Relaxed point defects in CuGa2PO6 (C2/c)

Each is one defect in a periodic cell, named by the atoms that it adds and removes. Nearby atoms may have rearranged, and its site needn't be the most stable one. Unless it was free, the lattice is the bulk crystal's, which may come from another functional.

O in place of one P atom (Cu6Ga12O37P5, charge -3), loosely relaxed in r2SCAN:
60
Lattice="1.6111 -8.5847 5.3043 1.6111 8.5847 5.3043 -10.7181 0 5.4142" pbc="T T T"
Cu -0.616 0.064 1.312
Ga -0.41 2.959 2.868
O 1.108 2.371 3.806
Cu -1.605 0.121 3.93
O -1.749 2.02 3.88
O -1.645 -1.739 4.017
O -4.791 2.228 4.357
Ga 0.757 -5.636 5.022
Ga -3.071 2.504 5.028
O 0.462 -3.866 5.076
O -2.227 -4.304 5.184
O -2.955 4.316 5.457
Ga -1.001 -2.785 5.552
O 1.234 -1.193 6.05
O -8.252 -2.521 6.324
O -0.147 -1.349 6.484
O 1.013 -6.63 6.599
P -7.07 -3.448 6.639
O -2.962 1.561 6.617
O 0.99 6.718 6.644
Cu -2.713 -0.306 6.684
P -3.271 5.16 6.712
O -2.65 -2.15 6.769
O -5.815 -2.6 6.858
O -2.073 6.061 7.042
O 2.116 -1.162 7.219
Ga -4.097 -2.771 7.663
Ga -0.304 5.951 7.755
O -7.395 -4.285 7.895
O -3.584 4.207 7.884
O 1.512 -3.864 7.991
O -0.19 4.106 8.005
O -4.03 -4.583 8.126
Ga -3.148 2.444 8.217
Ga -7.28 -6.093 8.327
O -8.119 4.256 8.303
O -5.58 -6.333 9.061
O -1.625 2.403 9.197
O -4.391 -1.982 9.332
Cu -4.402 -0.16 9.294
O -4.435 1.681 9.272
P -0.388 3.312 9.333
O -8.664 -6.581 9.394
P -4.37 -5.435 9.355
O -8.648 6.83 9.381
O 0.766 2.332 9.543
P -8.421 3.302 9.452
O -7.242 2.333 9.643
Ga -5.624 2.413 10.453
O -4.686 -4.574 10.583
O -8.626 4.118 10.764
O -5.184 4.177 10.767
Ga -4.629 -2.759 11.013
Ga -8.422 5.958 10.961
O -2.896 -2.551 11.78
O -6.105 -2.192 11.908
Cu -6.029 -0.333 12.017
O -5.693 1.523 12.057
Ga -7.695 -2.78 13.15
Cu -7.167 0.104 14.689

O in place of one P atom (Cu6Ga12O37P5, charge -2, atomic moments summing to 0.9 μB), loosely relaxed in r2SCAN:
60
Lattice="1.6111 -8.5847 5.3043 1.6111 8.5847 5.3043 -10.7181 0 5.4142" pbc="T T T"
Cu -0.628 0.085 1.306
Ga -0.348 2.963 2.865
Cu -1.616 0.156 3.906
O -1.711 2.063 3.878
O -1.65 -1.718 4.009
O -4.785 2.269 4.312
Ga 0.714 -5.628 5.031
Ga -3.076 2.544 4.988
O -2.358 -4.361 5.087
O 0.343 -3.861 5.158
O -2.956 4.348 5.436
Ga -1.207 -2.853 5.494
O 1.156 -1.439 6.209
O -8.281 -2.487 6.379
O 0.992 -6.604 6.604
Cu -2.832 -0.304 6.599
O -3.077 1.551 6.553
O 0.981 6.746 6.625
P -7.094 -3.413 6.671
O -2.712 -2.149 6.705
O -0.125 -1.57 6.674
P -3.266 5.18 6.703
O -5.848 -2.547 6.872
O -2.076 6.094 7.025
O 2.032 -1.247 7.214
Ga -4.148 -2.757 7.658
Ga -0.316 5.978 7.721
O -7.39 -4.253 7.934
O 1.666 -3.876 7.925
O -0.169 4.134 7.949
O -3.555 4.218 7.871
O -4.063 -4.557 8.104
Ga -3.186 2.436 8.162
O -7.962 4.208 8.35
Ga -7.276 -6.062 8.362
O -1.596 2.329 9.022
O -5.579 -6.323 9.073
O -9.558 2.376 9.217
P -0.415 3.282 9.231
P -4.378 -5.41 9.34
O -4.374 -1.965 9.334
Cu -4.387 -0.147 9.322
O -4.409 1.692 9.3
O -8.673 -6.551 9.426
O -8.62 6.843 9.369
O 0.771 2.347 9.483
P -8.351 3.277 9.495
O -7.214 2.282 9.75
Ga -5.571 2.433 10.499
O -4.696 -4.55 10.572
O -8.613 4.138 10.767
O -5.224 4.22 10.791
Ga -4.602 -2.751 11.012
Ga -8.414 5.978 10.976
O -2.897 -2.534 11.792
O -6.074 -2.168 11.936
Cu -5.903 -0.316 12.051
O -5.626 1.534 12.104
Ga -7.493 -2.86 13.188
Cu -7.129 0.126 14.725

Cu in place of one O atom (Cu7Ga12O35P6, charge +1), loosely relaxed in r2SCAN:
60
Lattice="1.6111 -8.5847 5.3043 1.6111 8.5847 5.3043 -10.7181 0 5.4142" pbc="T T T"
Cu -0.536 0.29 1.358
O -0.502 -1.678 1.47
Ga -0.429 2.378 2.726
O -2.206 1.923 3.473
Cu -2.027 0.09 3.763
O -1.892 -1.713 4.037
O 0.93 2.404 3.955
O -4.941 2.338 4.281
Ga -3.241 2.607 4.921
Ga 1.022 -6.287 5.185
O -2.804 4.357 5.248
O 1.264 -4.455 5.284
O -2.414 -4.298 5.388
Ga -1.804 -2.565 5.674
O -0.079 -2.575 6.296
O -8.355 -2.317 6.272
P 1.109 -3.515 6.497
O -2.949 1.768 6.528
P -2.977 5.243 6.503
P -7.201 -3.271 6.577
Cu -3.037 -0.046 6.705
O -5.976 -2.4 6.842
O -3.007 -1.874 6.847
O -1.654 5.948 6.793
Cu -1.132 -6.631 6.859
O -3.418 4.399 7.71
O 0.882 -4.386 7.754
O -7.56 -4.128 7.807
Ga -4.415 -2.601 7.779
Ga -0.098 5.913 7.775
O -4.229 -4.39 8.196
Ga -3.122 2.646 8.152
Ga -7.261 -5.883 8.273
O -8.218 4.113 8.327
O 0.288 4.173 8.43
O -1.516 2.51 9.075
O -4.48 1.943 9.15
Cu -4.434 0.105 9.271
O -8.7 6.843 9.346
O -5.793 -5.984 9.381
O -4.462 -1.716 9.389
P -4.472 -5.222 9.469
P -8.567 3.318 9.6
P -0.358 3.356 9.558
O -7.407 2.397 9.958
O 0.659 2.342 10.221
Ga -5.635 2.61 10.407
O -4.479 -4.34 10.727
O -5.313 4.404 10.67
O -8.883 4.284 10.759
Ga -4.194 -2.537 11.01
Ga -8.471 6.073 10.999
O -2.437 -2.284 11.538
O -5.372 1.757 12.021
O -8.356 -2.658 12.055
Cu -5.451 -0.079 12.129
O -5.428 -1.93 12.223
Ga -6.84 -2.713 13.098
O -7.084 1.898 14.424
Cu -7.041 0.074 14.528

Cu in place of one O atom (Cu7Ga12O35P6, charge -1), loosely relaxed in r2SCAN:
60
Lattice="1.6111 -8.5847 5.3043 1.6111 8.5847 5.3043 -10.7181 0 5.4142" pbc="T T T"
Cu -0.824 -0.292 1.758
Ga -1.587 -2.174 2.755
Ga -0.489 2.445 2.971
O -1.732 1.896 4.196
Cu -2.006 0.058 4.294
O -2.379 -1.759 4.372
Ga -3.171 2.659 5.023
Ga 1.01 -6.082 5.105
O -2.221 -4.531 5.349
O -2.906 4.449 5.364
O 1.341 -4.304 5.527
Cu -0.168 6.389 5.68
Ga -2.014 -2.755 5.84
O -0.289 -2.612 6.486
O -8.765 -2.559 6.571
P -3.084 5.365 6.591
O 0.961 -7.025 6.672
P 0.966 -3.443 6.748
Cu -3.22 -0.02 6.74
O -3.346 1.826 6.658
P -7.459 -3.29 6.775
O -1.831 6.214 6.761
O -3.185 -1.872 6.926
O 2.09 -2.446 7.03
O -6.337 -2.257 7.03
Ga -4.673 -2.493 7.759
O -8.258 4.076 7.848
O -3.362 4.526 7.854
O 0.732 -4.354 7.969
O -4.326 -4.297 7.992
O -7.551 -4.207 8.02
Ga -3.034 2.748 8.224
Ga -7.217 -5.991 8.294
O 0.281 4.539 8.34
O -1.281 2.589 8.728
O -9.476 2.21 8.982
O -5.547 -6.187 9.073
P -8.289 3.181 9.109
P -4.37 -5.222 9.218
O -6.988 2.351 9.167
O -7.973 6.741 9.217
O -3.083 -6.051 9.288
O -4.482 -1.619 9.349
P -0.151 3.44 9.308
O -8.407 -6.774 9.436
Cu -4.287 0.204 9.399
O -4.122 2.049 9.509
O 1.002 2.46 9.542
Ga -5.619 2.695 10.366
O -8.375 4.002 10.384
O -4.52 -4.386 10.505
Ga -8.715 5.876 10.742
Ga -4.32 -2.585 10.889
O -5.417 4.461 10.85
O -2.684 -2.299 11.67
O -5.748 -1.919 11.784
Cu -5.727 -0.069 11.895
O -5.737 1.771 11.957
Ga -6.878 -2.677 12.992
Cu -6.607 -0.032 14.597

Cu in place of one O atom (Cu7Ga12O35P6, charge -3), loosely relaxed in r2SCAN:
60
Lattice="1.6111 -8.5847 5.3043 1.6111 8.5847 5.3043 -10.7181 0 5.4142" pbc="T T T"
Cu -0.606 0.022 1.449
Ga -0.65 3.071 2.986
O -2.609 -1.746 3.889
Cu -2.085 0.045 3.872
O 1.026 2.487 3.881
O -1.82 1.862 4.004
O -4.825 2.224 4.384
O 1.029 -4.096 4.513
Ga 0.88 -5.809 5.116
Ga -3.128 2.473 5.065
O -0.195 -1.955 5.157
O -2.223 -4.353 5.292
P 1.222 -2.735 5.393
Ga -1.877 -2.528 5.429
O -3.163 4.297 5.37
P -3.198 5.206 6.604
O -1.923 6.045 6.608
O 0.974 -6.714 6.712
O -3.125 1.67 6.735
P -7.088 -3.39 6.833
O -8.32 -2.518 6.76
Cu -3.042 -0.161 6.836
O 1.013 6.709 6.815
O -5.849 -2.478 6.912
O -2.894 -2.004 6.895
Cu 1.37 -3.382 7.467
Ga -0.416 5.969 7.684
Ga -4.285 -2.732 7.861
O -3.303 4.37 7.896
O -7.132 -4.273 8.077
O -0.175 4.165 8.117
O -4.119 -4.54 8.231
Ga -3.155 2.583 8.32
Ga -7.217 -6.066 8.458
O -7.905 4.184 8.522
O -1.581 2.391 9.223
O -5.595 -6.308 9.299
Cu -4.428 -0.012 9.423
O -4.449 1.849 9.376
P -0.358 3.309 9.388
O -8.566 -6.698 9.475
P -4.386 -5.403 9.484
O -4.401 -1.854 9.467
O 0.812 2.375 9.631
P -8.438 3.268 9.626
O -8.114 6.847 9.673
O -7.345 2.205 9.93
O -8.434 -1.912 10.163
Ga -5.679 2.53 10.564
O -4.607 -4.506 10.708
O -8.641 4.112 10.932
O -5.33 4.318 10.874
Ga -4.511 -2.695 11.124
Ga -8.359 5.925 11.216
O -2.791 -2.446 11.83
O -5.742 -2.026 12.238
Cu -5.669 -0.198 12.179
O -5.493 1.641 12.153
Ga -7.206 -2.668 13.407
Cu -6.763 0.06 14.951

Cu in place of one Ga atom (Cu7Ga11O36P6, charge -2), loosely relaxed in r2SCAN:
60
Lattice="1.6111 -8.5847 5.3043 1.6111 8.5847 5.3043 -10.7181 0 5.4142" pbc="T T T"
Cu -0.651 -0.134 1.362
Cu -0.741 2.896 3.126
O -2.101 -1.827 3.93
Cu -1.962 0.007 4.051
O -1.85 1.78 4.276
O -4.901 2.34 4.284
Ga -3.244 2.46 5.112
Ga 0.903 -6.055 5.24
O -2.108 -4.452 5.186
O 1.166 -4.225 5.348
O -3.116 4.291 5.449
Ga -1.807 -2.657 5.533
O -0.141 -2.276 6.169
O -8.343 -2.326 6.32
P 1.052 -3.204 6.504
P -7.191 -3.241 6.707
O -3.022 -1.975 6.727
Cu -3.141 -0.123 6.718
P -3.136 5.209 6.668
O -1.876 6.072 6.691
O 1.1 6.584 6.685
O 0.758 -6.945 6.763
O -3.411 1.694 6.796
O -6.001 -2.333 7.023
Ga -0.297 5.92 7.629
Ga -4.35 -2.605 7.791
O -7.566 -4.081 7.944
O 0.936 -3.82 7.865
O 0.001 4.143 8.009
O -3.249 4.4 7.98
O -4.131 -4.397 8.129
O -8.204 4.24 8.061
Ga -3.078 2.594 8.341
Ga -7.349 -5.874 8.358
O -1.397 2.325 9.009
O -5.673 -6.125 9.081
O -9.526 2.352 9.136
P -0.208 3.258 9.249
O -7.036 2.481 9.333
P -8.377 3.27 9.267
O -8.673 6.836 9.324
P -4.436 -5.28 9.355
O -4.31 -1.747 9.41
O -8.494 -6.657 9.503
Cu -4.269 0.083 9.501
O 0.998 2.374 9.462
O -4.183 1.919 9.621
Ga -5.629 2.664 10.455
O -4.686 -4.393 10.593
O -8.428 4.134 10.576
O -5.188 4.417 10.849
Ga -8.415 5.932 10.902
Ga -4.341 -2.631 11.02
O -2.728 -2.431 11.877
O -8.403 -2.296 11.857
O -5.573 -1.861 12.102
Cu -5.681 -0.021 12.073
O -5.834 1.81 12.062
Ga -7.005 -2.606 13.005
Cu -6.968 0.085 14.726

Cu in place of one Ga atom (Cu7Ga11O36P6, charge -1, atomic moments summing to 1 μB), loosely relaxed in r2SCAN:
60
Lattice="1.6111 -8.5847 5.3043 1.6111 8.5847 5.3043 -10.7181 0 5.4142" pbc="T T T"
Cu -0.785 -0.03 1.357
Cu -0.592 2.606 2.951
O -1.959 -1.846 3.974
Cu -1.914 -0.024 4.037
O 1.02 2.487 3.995
O -1.86 1.761 4.129
O -4.841 2.334 4.284
Ga 0.854 -5.97 5.054
Ga -3.18 2.503 5.071
O -2.017 -4.489 5.179
O 1.199 -4.167 5.235
O -3.014 4.319 5.423
Ga -1.775 -2.7 5.58
O -0.145 -2.362 6.331
O -8.336 -2.286 6.421
P 1.084 -3.277 6.5
O 0.553 -6.832 6.605
P -3.128 5.237 6.647
P -7.185 -3.243 6.705
O -3.025 -1.989 6.711
Cu -3.102 -0.138 6.695
O -3.272 1.689 6.723
O -1.894 6.131 6.745
O 1.048 6.713 6.693
O -5.962 -2.369 6.958
Ga -0.302 5.94 7.642
O 1.011 -4.087 7.771
Ga -4.347 -2.622 7.784
O -7.502 -4.099 7.947
O -3.307 4.409 7.938
O -0.113 4.145 7.956
O -4.103 -4.406 8.155
O -8.252 4.224 8.227
Ga -3.113 2.606 8.289
Ga -7.265 -5.885 8.354
O -1.468 2.341 9.05
O -5.628 -6.137 9.145
P -0.251 3.251 9.198
O 0.975 2.358 9.293
P -4.388 -5.289 9.383
O -4.372 -1.748 9.391
Cu -4.364 0.083 9.418
O -4.337 1.925 9.448
O -8.608 6.872 9.365
O -8.478 -6.641 9.467
P -8.472 3.339 9.483
O -7.236 2.421 9.585
Ga -5.662 2.659 10.459
O -4.609 -4.413 10.632
O -8.505 4.235 10.751
O -5.292 4.434 10.801
Ga -4.342 -2.627 11
Ga -8.397 6.043 10.988
O -2.71 -2.408 11.8
O -8.399 -2.346 11.954
O -5.565 -1.894 12.12
Cu -5.613 -0.047 12.085
O -5.665 1.787 12.07
Ga -6.964 -2.617 13.068
Cu -6.923 0.111 14.691

Cu in place of one P atom (Cu7Ga12O36P5, charge -4), loosely relaxed in r2SCAN:
60
Lattice="1.6111 -8.5847 5.3043 1.6111 8.5847 5.3043 -10.7181 0 5.4142" pbc="T T T"
Cu -0.647 0.149 1.341
Ga -0.337 3.069 2.933
O -1.947 -1.728 3.848
Cu -1.596 0.137 3.895
O -1.654 2.09 3.911
O -4.754 2.135 4.169
O -2.381 -4.36 4.943
Ga -3.086 2.419 4.975
Ga 0.733 -5.492 5.128
O 0.261 -3.722 5.296
O -3.068 4.241 5.371
Ga -1.494 -2.663 5.493
O -0.538 -1.193 6.126
Cu 1.253 -2.263 6.213
Cu -1.818 0.057 6.431
O -8.386 -2.586 6.614
O -2.946 -2.29 6.631
O -3.096 1.49 6.573
P -3.263 5.099 6.632
O 0.962 6.774 6.594
O 0.955 -6.514 6.672
P -7.148 -3.451 6.847
O -2.048 6.015 6.801
O -5.965 -2.514 7.04
Ga -0.355 5.951 7.606
Ga -4.214 -2.815 7.701
O -0.108 4.108 7.824
O -3.446 4.18 7.863
O 1.71 -3.77 7.997
O -4.236 -4.663 8.093
O -7.357 -4.31 8.109
Ga -3.135 2.376 8.174
O -7.929 4.251 8.397
Ga -7.301 -6.138 8.453
O -1.461 2.246 8.888
P -0.354 3.292 9.128
O -5.6 -6.466 9.164
O -9.512 2.384 9.192
P -4.378 -5.543 9.335
O -4.304 -1.998 9.377
Cu -4.306 -0.167 9.405
O -4.294 1.692 9.44
O 0.88 2.446 9.45
P -8.312 3.286 9.499
O -8.41 6.864 9.473
O -8.663 -6.499 9.592
O -7.155 2.288 9.711
O -4.54 -4.703 10.605
Ga -5.56 2.418 10.57
O -8.572 4.088 10.815
O -5.249 4.207 10.946
Ga -4.585 -2.863 11.016
Ga -8.421 5.942 11.019
O -2.884 -2.601 11.809
O -5.973 -2.306 11.913
Cu -7.038 0.114 12.249
O -5.765 1.531 12.159
O -8.299 -1.149 12.577
Ga -7.349 -2.698 13.156
Cu -7.135 0.14 14.837

Cu in place of one P atom (Cu7Ga12O36P5, charge -3, atomic moments summing to 1 μB), loosely relaxed in r2SCAN:
60
Lattice="1.6111 -8.5847 5.3043 1.6111 8.5847 5.3043 -10.7181 0 5.4142" pbc="T T T"
Cu -0.668 0.127 1.318
Ga -0.349 3.048 2.882
O -1.957 -1.677 3.819
Cu -1.613 0.176 3.865
O -1.624 2.105 3.947
O -4.734 2.161 4.215
O -2.43 -4.31 4.83
Ga -3.069 2.43 5.012
Ga 0.725 -5.524 5.129
Ga -1.537 -2.667 5.433
O -3.032 4.25 5.404
O 0.189 -3.795 5.494
O -0.435 -1.268 6.056
Cu -1.772 -0.025 6.451
O -4.568 5.918 6.53
O -8.347 -2.596 6.614
O -3.042 1.442 6.58
O 0.937 6.783 6.557
O 0.893 -6.561 6.667
Cu 0.952 -2.424 6.7
O -2.862 -2.198 6.674
P -3.305 5.084 6.671
P -7.12 -3.478 6.846
O -2.135 6.051 6.879
O -5.92 -2.561 7.027
Ga -0.403 5.99 7.573
Ga -4.168 -2.807 7.687
O -0.111 4.155 7.737
O 1.771 -3.79 7.862
O -3.483 4.134 7.877
O -4.12 -4.648 8.061
O -7.361 -4.325 8.11
Ga -3.126 2.345 8.181
Ga -7.286 -6.151 8.441
O -7.861 4.317 8.4
O -1.409 2.248 8.799
O -5.546 -6.471 9.034
P -0.346 3.333 9.035
O -9.491 2.448 9.092
P -4.354 -5.531 9.291
O -4.279 -1.992 9.354
Cu -4.29 -0.169 9.403
O 0.915 2.533 9.356
O -4.285 1.683 9.457
P -8.304 3.333 9.472
O -8.27 6.903 9.52
O -8.61 -6.489 9.639
O -7.179 2.314 9.716
O -4.632 -4.686 10.538
Ga -5.576 2.385 10.578
O -8.632 4.122 10.773
Ga -4.62 -2.855 10.973
O -5.231 4.166 10.955
Ga -8.387 5.956 11.051
O -6.041 -2.229 11.804
O -5.875 1.5 12.16
Cu -7.174 0.088 12.323
O -8.391 -1.236 12.752
Ga -7.2 -2.625 13.209
Cu -7.046 0.166 14.902

Ga in place of one O atom (Cu6Ga13O35P6, charge +1), loosely relaxed in r2SCAN:
60
Lattice="1.6111 -8.5847 5.3043 1.6111 8.5847 5.3043 -10.7181 0 5.4142" pbc="T T T"
Cu -0.552 0.301 1.248
Ga -0.482 2.334 2.665
O -2.057 1.911 3.697
O 0.971 2.327 3.804
Cu -1.896 0.086 3.996
O -1.745 -1.718 4.072
Ga -3.062 2.769 5.02
Ga 0.95 -6.214 5.151
O -2.212 -4.404 5.27
O 1.187 -4.379 5.34
O -2.711 4.517 5.378
Ga -1.801 -2.648 5.662
O -0.166 -2.559 6.47
O -8.487 -2.431 6.485
P 1.035 -3.495 6.593
Cu -3.096 -0.01 6.61
O -3.078 1.825 6.574
P -3.02 5.376 6.633
P -7.247 -3.295 6.694
O -3.099 -1.851 6.671
O 1.03 6.94 6.657
O -6.068 -2.338 6.878
O -1.8 6.229 6.97
Ga -2.149 -7.34 7.571
Ga -4.449 -2.528 7.702
Ga -0.139 6.018 7.746
O 0.836 -4.419 7.812
O -3.401 4.469 7.814
O -4.173 -4.33 8.032
O -7.429 -4.167 7.953
Ga -3.115 2.694 8.212
O -8.199 4.09 8.236
O 0.194 4.243 8.167
Ga -7.157 -5.943 8.335
O -1.455 2.482 8.956
O -5.519 -6.104 9.199
O -4.438 1.98 9.246
O -3.038 -6.111 9.34
P -4.305 -5.195 9.288
O -4.426 -1.691 9.334
Cu -4.416 0.138 9.292
P -0.238 3.325 9.336
O -8.571 6.818 9.347
O -8.46 -6.708 9.364
P -8.571 3.274 9.495
O 0.869 2.326 9.679
O -7.396 2.378 9.885
Ga -5.667 2.618 10.448
O -4.326 -4.365 10.572
O -8.942 4.231 10.651
O -5.382 4.407 10.764
Ga -4.234 -2.548 10.944
Ga -8.515 6.002 10.987
O -2.556 -2.244 11.642
O -5.461 1.726 12.048
O -5.521 -1.964 12.094
Cu -5.522 -0.11 12.073
O -8.447 -2.615 12.168
Ga -6.863 -2.726 13.082
Cu -6.901 0.053 14.644

Ga in place of one O atom (Cu6Ga13O35P6, charge -1), relaxed in r2SCAN:
60
Lattice="1.6111 -8.5847 5.3043 1.6111 8.5847 5.3043 -10.7181 0 5.4142" pbc="T T T"
Cu -1.385 0.007 1.505
Ga -0.477 2.581 2.985
O -1.637 -1.713 4.151
Cu -1.711 0.105 4.188
O -1.683 1.95 4.21
Ga 0.97 -5.915 5.08
Ga -3.136 2.629 5.079
O -2.077 -4.449 5.207
O -2.907 4.41 5.452
O 1.244 -4.143 5.556
Ga -1.849 -2.677 5.665
O -8.726 -2.633 6.623
O -3.282 -1.939 6.565
Cu -3.233 -0.091 6.624
O 0.74 -6.757 6.677
O -0.322 -2.525 6.71
O -3.268 1.744 6.686
P -3.117 5.287 6.706
P -7.433 -3.376 6.844
P 0.991 -3.301 6.82
O -1.914 6.178 6.913
O -6.294 -2.366 7.101
Ga -0.042 6.38 7.613
Ga -4.566 -2.594 7.689
O -3.386 4.401 7.94
O -4.197 -4.382 7.988
O -8.207 4.155 7.969
O -0.004 4.477 8.037
O -7.552 -4.29 8.089
O 0.927 -4.188 8.081
Ga -3.013 2.632 8.283
Ga -7.213 -6.075 8.351
O -1.281 2.46 8.844
O -9.464 2.205 8.903
O -5.496 -6.266 9.012
P -4.335 -5.294 9.219
O -7.007 2.352 9.228
P -8.304 3.181 9.163
P -0.155 3.46 9.151
O -4.337 -1.748 9.309
O 1.12 2.613 9.281
O -3.062 -6.129 9.378
Cu -4.255 0.084 9.407
O -4.148 1.929 9.532
O -8.302 6.74 9.461
O -8.384 -6.749 9.581
Ga 1.222 -1.481 10.339
Ga -5.614 2.611 10.413
O -4.58 -4.448 10.484
O -8.495 3.915 10.48
Ga -4.332 -2.663 10.905
O -5.402 4.364 10.922
Ga -8.848 5.719 11.054
O -2.74 -2.411 11.784
O -5.662 -1.96 11.932
Cu -5.68 -0.124 11.946
O -5.772 1.699 12.01
O -8.576 -2.304 12.397
Ga -6.892 -2.61 13.126
Cu -6.807 -0.026 14.854

Ga in place of one O atom (Cu6Ga13O35P6, charge -3), loosely relaxed in r2SCAN:
60
Lattice="1.6111 -8.5847 5.3043 1.6111 8.5847 5.3043 -10.7181 0 5.4142" pbc="T T T"
Cu -0.591 0.028 1.389
Ga -0.57 3.089 2.926
Cu -2.028 0.109 3.825
O 1.044 2.48 3.849
O -2.514 -1.688 3.855
O -1.805 1.935 3.949
O -4.798 2.233 4.379
O 1.139 -4.004 4.85
Ga 0.943 -5.786 5.103
Ga -3.089 2.503 5.064
O -2.175 -4.304 5.266
O -0.19 -1.923 5.331
Ga -1.893 -2.479 5.43
O -3.184 4.31 5.409
P 1.161 -2.688 5.814
P -3.209 5.218 6.64
O -1.962 6.089 6.635
O 1.022 -6.707 6.684
O -8.369 -2.545 6.712
O -3.012 1.691 6.729
P -7.143 -3.428 6.827
O -2.985 -1.984 6.846
Cu -3.032 -0.139 6.834
O 1.027 6.716 6.754
O -5.91 -2.515 6.941
Ga -0.407 6.004 7.629
Ga -4.319 -2.738 7.857
O -3.276 4.374 7.931
O -7.239 -4.307 8.078
O -0.211 4.201 8.073
O -4.155 -4.548 8.228
Ga 0.977 -2.949 8.212
Ga -3.096 2.584 8.326
Ga -7.191 -6.11 8.442
O -7.813 4.102 8.5
O -1.527 2.407 9.244
O -5.591 -6.32 9.325
O -4.423 1.836 9.342
O -8.587 -6.701 9.412
Cu -4.395 -0.023 9.405
P -0.322 3.359 9.358
P -4.374 -5.411 9.494
O -4.404 -1.863 9.468
O -8.13 6.832 9.54
O 0.895 2.482 9.559
P -8.402 3.231 9.614
O -7.349 2.147 9.984
Ga -5.657 2.474 10.551
O -4.581 -4.52 10.721
O -8.421 -1.807 10.82
O -8.637 4.107 10.891
O -5.344 4.269 10.878
Ga -4.502 -2.711 11.124
Ga -8.385 5.932 11.093
O -2.823 -2.46 11.894
O -5.451 1.593 12.145
O -5.798 -2.069 12.179
Cu -5.71 -0.234 12.164
Ga -7.223 -2.813 13.285
Cu -6.831 0.039 14.852

Ga in place of one O atom (Cu6Ga13O35P6, charge -2, atomic moments summing to 0.5 μB), loosely relaxed in r2SCAN:
60
Lattice="1.6111 -8.5847 5.3043 1.6111 8.5847 5.3043 -10.7181 0 5.4142" pbc="T T T"
Cu -0.629 -0.026 1.421
Ga -0.624 2.908 3.109
O -2.343 -1.771 3.851
Cu -1.992 0.025 3.956
O -1.763 1.809 4.214
O -4.797 2.281 4.284
Ga -3.168 2.472 5.131
Ga 0.922 -5.887 5.21
O -2.097 -4.366 5.198
O 1.095 -4.075 5.165
Ga -1.849 -2.543 5.446
O -3.145 4.276 5.485
O -0.13 -1.971 5.636
P 1.011 -2.898 6.226
O -8.384 -2.47 6.545
P -3.239 5.198 6.704
O -2.006 6.098 6.73
O 1.032 6.675 6.668
O 0.873 -6.769 6.801
P -7.156 -3.332 6.772
O -2.984 -1.987 6.786
Cu -3.108 -0.149 6.807
O -3.268 1.672 6.792
O -5.948 -2.405 6.957
Ga -0.377 5.953 7.578
Ga -4.333 -2.676 7.815
O -7.344 -4.182 8.042
O -0.012 4.187 8.017
O -3.326 4.373 8.01
O -4.069 -4.472 8.137
O -8.099 4.234 8.135
Ga -7.247 -5.986 8.401
Ga -3.09 2.58 8.37
Ga 1 -3.232 8.588
O -5.553 -6.283 9.058
O -9.552 2.364 9.099
O -1.413 2.382 9.072
P -8.371 3.291 9.312
P -0.22 3.321 9.276
P -4.369 -5.37 9.355
O -4.392 -1.84 9.443
O -8.252 6.912 9.42
Cu -4.332 -0.006 9.503
O -7.138 2.376 9.492
O 0.982 2.423 9.51
O -8.442 -6.616 9.603
O -4.247 1.845 9.569
Ga -5.645 2.576 10.502
O -4.677 -4.51 10.591
O -8.537 4.119 10.628
O -5.256 4.341 10.868
Ga -8.413 5.941 10.95
Ga -4.519 -2.72 11.075
O -8.355 -2.125 11.515
O -2.865 -2.507 11.895
O -5.749 -1.966 12.137
Cu -5.753 -0.136 12.103
O -5.803 1.711 12.108
Ga -7.296 -2.599 13.143
Cu -6.781 0.127 14.867

Ga in place of one Cu atom (Cu5Ga13O36P6, charge +2), loosely relaxed in r2SCAN:
60
Lattice="1.6111 -8.5847 5.3043 1.6111 8.5847 5.3043 -10.7181 0 5.4142" pbc="T T T"
Ga -0.627 -0.04 1.414
Ga -0.606 2.737 2.982
O 1.021 2.359 3.703
Cu -1.815 0.067 3.864
O -1.894 1.886 3.946
O -1.818 -1.736 3.958
O -4.77 2.361 4.216
Ga 0.97 -5.86 4.995
Ga -3.183 2.609 5.067
O -2.057 -4.376 5.222
O 1.243 -4.112 5.402
O -2.838 4.383 5.386
Ga -1.838 -2.598 5.612
O -0.216 -2.317 6.407
O 0.986 -6.8 6.644
P 0.988 -3.219 6.637
O -8.502 -2.392 6.592
O -3.178 -1.913 6.63
P -3.074 5.273 6.623
O 0.986 6.706 6.64
Cu -3.152 -0.082 6.702
O -3.071 1.732 6.671
P -7.282 -3.313 6.765
O -1.856 6.196 6.799
O -6.076 -2.409 6.957
Ga -4.439 -2.647 7.743
Ga -0.324 5.868 7.712
O 0.73 -4.103 7.88
O -3.242 4.414 7.89
O -7.512 -4.203 8.003
O 0.042 4.121 8.05
O -4.176 -4.432 8.089
O -8.294 4.212 8.161
Ga -7.171 -5.978 8.323
Ga -3.065 2.626 8.282
O -1.453 2.387 9.127
O -5.577 -6.225 9.163
P -4.369 -5.308 9.342
O -4.371 -1.745 9.342
Cu -4.372 0.08 9.344
O -4.372 1.923 9.347
P -0.241 3.278 9.32
P -8.5 3.283 9.368
O -8.538 6.85 9.427
O -8.449 -6.697 9.454
O -7.289 2.39 9.563
O 0.956 2.355 9.57
Ga -5.679 2.625 10.412
O -4.56 -4.432 10.594
O -8.788 4.127 10.638
O -5.501 4.414 10.802
Ga -4.305 -2.647 10.943
Ga -8.423 5.876 10.976
O -2.669 -2.41 11.733
Cu -5.592 -0.083 11.989
O -5.675 1.731 12.022
O -5.566 -1.915 12.055
O -8.525 -2.318 12.277
Ga -6.904 -2.594 13.079
Cu -6.92 0.069 14.833
